Relaxed structures: Fm-3m Co2MnGe(111) on P-3m1 AgScSe2(0001)

2 cells of Co2MnGe(111) on 2 of AgScSe2(0001), with [10-1] along [2-1-10]; the film is strained by −3.1% and −3.1% in the plane and +3.4% along its normal. The learned potential PET-MAD placed the film on the substrate, for up to three pairs of terminations. DFT then relaxed up to 6 Å on each side of the interface, with the rest of the substrate held and the rest of the film rigid, and the same atoms of each slab alone.

The interface (8 Ag, 16 Co, 8 Ge, 8 Mn, 8 Sc and 16 Se atoms), relaxed in r2SCAN+rVV10:
64
Lattice="-1.9425 3.3646 0 -5.8276 -3.3646 0 0 0 53.76" pbc="T T F"
Ag -0.022 -0.001 7.241
Se -5.79 -1.094 8.569
Se -1.976 -1.135 8.572
Sc -3.844 0.032 10.073
Sc -0.037 -0.017 10.165
Se -3.878 -2.237 11.604
Se -1.942 1.124 11.675
Ag -3.885 0 13.403
Ag 0 0 13.403
Se -5.828 -1.122 15.161
Se -1.943 -1.122 15.161
Sc -3.885 0 16.699
Sc 0 0 16.699
Se -3.885 -2.243 18.236
Se -1.943 1.121 18.236
Ag -3.885 0 19.994
Ag 0 0 19.994
Se -5.828 -1.122 21.752
Se -1.943 -1.122 21.752
Sc -3.885 0 23.29
Sc 0 0 23.29
Se -3.885 -2.243 24.828
Se -1.943 1.121 24.828
Ag -3.885 0 26.585
Ag 0 0 26.585
Se -5.817 -1.11 28.339
Se -1.936 -1.112 28.324
Sc -3.86 0.022 29.85
Sc -0.005 0.003 29.861
Se -3.913 -2.252 31.372
Se -1.884 1.162 31.402
Ag -3.845 0.031 32.969
Co -1.726 1.254 33.833
Co -4.117 -2.368 33.871
Mn -1.926 -1.103 34.718
Mn -5.775 -1.082 34.951
Co -5.807 -3.344 35.62
Co -3.839 0.035 35.647
Ge -3.856 -2.217 36.426
Ge -1.908 1.15 36.398
Co -5.796 -1.094 37.349
Co -1.915 -1.097 37.279
Mn -5.806 -3.343 38.126
Mn -3.846 0.032 38.127
Co -3.853 -2.215 38.97
Co -1.913 1.148 38.969
Ge -5.798 -1.095 39.783
Ge -1.913 -1.095 39.783
Co -5.798 -3.338 40.629
Co -3.856 0.026 40.629
Mn -3.856 -2.217 41.475
Mn -1.913 1.148 41.475
Co -5.798 -1.095 42.321
Co -1.913 -1.095 42.321
Ge -5.798 -3.338 43.167
Ge -3.856 0.026 43.167
Co -3.856 -2.217 44.013
Co -1.913 1.148 44.013
Mn -5.798 -1.095 44.859
Mn -1.913 -1.095 44.859
Co -5.798 -3.338 45.705
Co -3.856 0.026 45.705
Ge -3.856 -2.217 46.551
Ge -1.913 1.148 46.551

The strained slab of Fm-3m Co2MnGe(111) alone (16 Co, 8 Ge and 8 Mn atoms), relaxed in r2SCAN+rVV10:
32
Lattice="-1.9425 3.3646 0 -5.8276 -3.3646 0 0 0 25.92" pbc="T T F"
Co -3.85 -2.211 6.736
Co -1.907 1.154 6.736
Mn -5.792 -1.089 7.584
Mn -1.907 -1.089 7.584
Co -5.791 -3.331 8.347
Co -3.849 0.033 8.347
Ge -3.847 -2.209 9.197
Ge -1.905 1.155 9.197
Co -5.79 -1.088 10.063
Co -1.905 -1.088 10.063
Mn -5.79 -3.331 10.867
Mn -3.848 0.034 10.867
Co -3.848 -2.21 11.722
Co -1.905 1.155 11.722
Ge -5.792 -1.089 12.537
Ge -1.907 -1.089 12.537
Co -5.792 -3.332 13.383
Co -3.849 0.033 13.383
Mn -3.849 -2.21 14.229
Mn -1.907 1.154 14.229
Co -5.792 -1.089 15.075
Co -1.907 -1.089 15.075
Ge -5.792 -3.332 15.921
Ge -3.849 0.033 15.921
Co -3.849 -2.21 16.767
Co -1.907 1.154 16.767
Mn -5.792 -1.089 17.613
Mn -1.907 -1.089 17.613
Co -5.792 -3.332 18.459
Co -3.849 0.033 18.459
Ge -3.849 -2.21 19.305
Ge -1.907 1.154 19.305

The interface (8 Ag, 16 Co, 8 Ge, 8 Mn, 8 Sc and 16 Se atoms), relaxed in r2SCAN+rVV10:
64
Lattice="-1.9425 3.3646 0 -5.8276 -3.3646 0 0 0 53.76" pbc="T T F"
Ag -0.022 -0.001 6.825
Se -5.79 -1.094 8.152
Se -1.976 -1.135 8.155
Sc -3.844 0.032 9.656
Sc -0.037 -0.017 9.748
Se -3.878 -2.237 11.187
Se -1.942 1.124 11.258
Ag -3.885 0 12.987
Ag 0 0 12.987
Se -5.828 -1.122 14.745
Se -1.943 -1.122 14.745
Sc -3.885 0 16.282
Sc 0 0 16.282
Se -3.885 -2.243 17.82
Se -1.943 1.121 17.82
Ag -3.885 0 19.578
Ag 0 0 19.578
Se -5.828 -1.122 21.336
Se -1.943 -1.122 21.336
Sc -3.885 0 22.873
Sc 0 0 22.873
Se -3.885 -2.243 24.411
Se -1.943 1.121 24.411
Ag -3.885 0 26.169
Ag 0 0 26.169
Se -5.843 -1.131 27.942
Se -3.882 2.243 27.869
Sc -3.859 0.012 29.405
Sc -1.982 3.34 29.499
Se -5.84 1.113 30.952
Se -1.946 1.118 30.982
Ag -3.871 -0.001 32.527
Ge -5.7 -1.146 34.272
Ge -3.743 2.229 34.284
Co -7.635 -0.019 35.082
Co -3.745 -0.02 35.136
Mn -1.795 1.109 35.745
Mn -5.696 1.099 35.763
Co -5.688 -1.14 36.709
Co -3.747 2.225 36.711
Ge -7.634 -0.02 37.53
Ge -3.747 -0.018 37.547
Co -5.692 1.101 38.341
Co -1.804 1.103 38.331
Mn -5.693 -1.142 39.197
Mn -3.749 2.223 39.196
Co -7.637 -0.022 40.018
Co -3.752 -0.022 40.018
Ge -5.695 1.1 40.864
Ge -1.81 1.1 40.864
Co -5.695 -1.143 41.71
Co -3.752 2.221 41.71
Mn -7.637 -0.022 42.556
Mn -3.752 -0.022 42.556
Co -5.695 1.1 43.402
Co -1.81 1.1 43.402
Ge -5.695 -1.143 44.248
Ge -3.752 2.221 44.248
Co -7.637 -0.022 45.094
Co -3.752 -0.022 45.094
Mn -5.695 1.1 45.94
Mn -1.81 1.1 45.94
Co -5.695 -1.143 46.786
Co -3.752 2.221 46.786

The strained slab of Fm-3m Co2MnGe(111) alone (16 Co, 8 Ge and 8 Mn atoms), relaxed in r2SCAN+rVV10:
32
Lattice="-1.9425 3.3646 0 -5.8276 -3.3646 0 0 0 25.92" pbc="T T F"
Ge -5.691 -1.147 6.817
Ge -3.749 2.217 6.817
Co -7.632 -0.025 7.575
Co -3.747 -0.025 7.575
Mn -5.691 1.096 8.28
Mn -1.805 1.096 8.28
Co -5.691 -1.147 9.246
Co -3.749 2.217 9.246
Ge -7.635 -0.026 10.042
Ge -3.75 -0.026 10.042
Co -5.693 1.095 10.861
Co -1.808 1.095 10.861
Mn -5.695 -1.149 11.72
Mn -3.752 2.215 11.72
Co -7.64 -0.029 12.537
Co -3.755 -0.029 12.537
Ge -5.697 1.092 13.383
Ge -1.812 1.092 13.383
Co -5.697 -1.151 14.229
Co -3.755 2.214 14.229
Mn -7.64 -0.029 15.075
Mn -3.755 -0.029 15.075
Co -5.697 1.092 15.921
Co -1.812 1.092 15.921
Ge -5.697 -1.151 16.767
Ge -3.755 2.214 16.767
Co -7.64 -0.029 17.613
Co -3.755 -0.029 17.613
Mn -5.697 1.092 18.459
Mn -1.812 1.092 18.459
Co -5.697 -1.151 19.305
Co -3.755 2.214 19.305
